Relaxed crystal structures

MgTiN2 (P63/mmc), relaxed in r2SCAN+rVV10:
{"group": "P6_3/mmc", "cell": {"a": 2.956, "c": 10.296}, "sites": [["Mg", "2a", 0, 0, 0], ["Ti", "2d", "1/3", "2/3", 0.75], ["N", "4f", "1/3", "2/3", 0.131]]}

MgReCN (P63mc), relaxed in r2SCAN+rVV10:
{"group": "P6_3mc", "cell": {"a": 2.891, "c": 10.856}, "sites": [["Mg", "2a", 0, 0, 0], ["Re", "2b", "1/3", "2/3", 0.7483], ["N", "2b", "1/3", "2/3", 0.1305], ["C", "2b", "1/3", "2/3", 0.367]]}

MgWN2 (R3m), relaxed in r2SCAN+rVV10:
{"group": "R3m", "cell": {"a": 2.899, "c": 16.037}, "sites": [["Mg", "3a", 0, 0, 0], ["W", "3a", 0, 0, 0.1706], ["N", "3a", 0, 0, 0.4224], ["N", "3a", 0, 0, 0.5851]]}

MgWN2 (P21/m), relaxed in r2SCAN+rVV10:
{"group": "P2_1/m", "cell": {"a": 5.151, "b": 2.96, "c": 5.552, "beta": 110.41}, "sites": [["W", "2e", 0.2112, 0.25, -0.0025], ["Mg", "2e", 0.7388, 0.25, 0.4844], ["N", "2e", -0.0016, 0.25, 0.2654], ["N", "2e", 0.5118, 0.25, 0.7786]]}
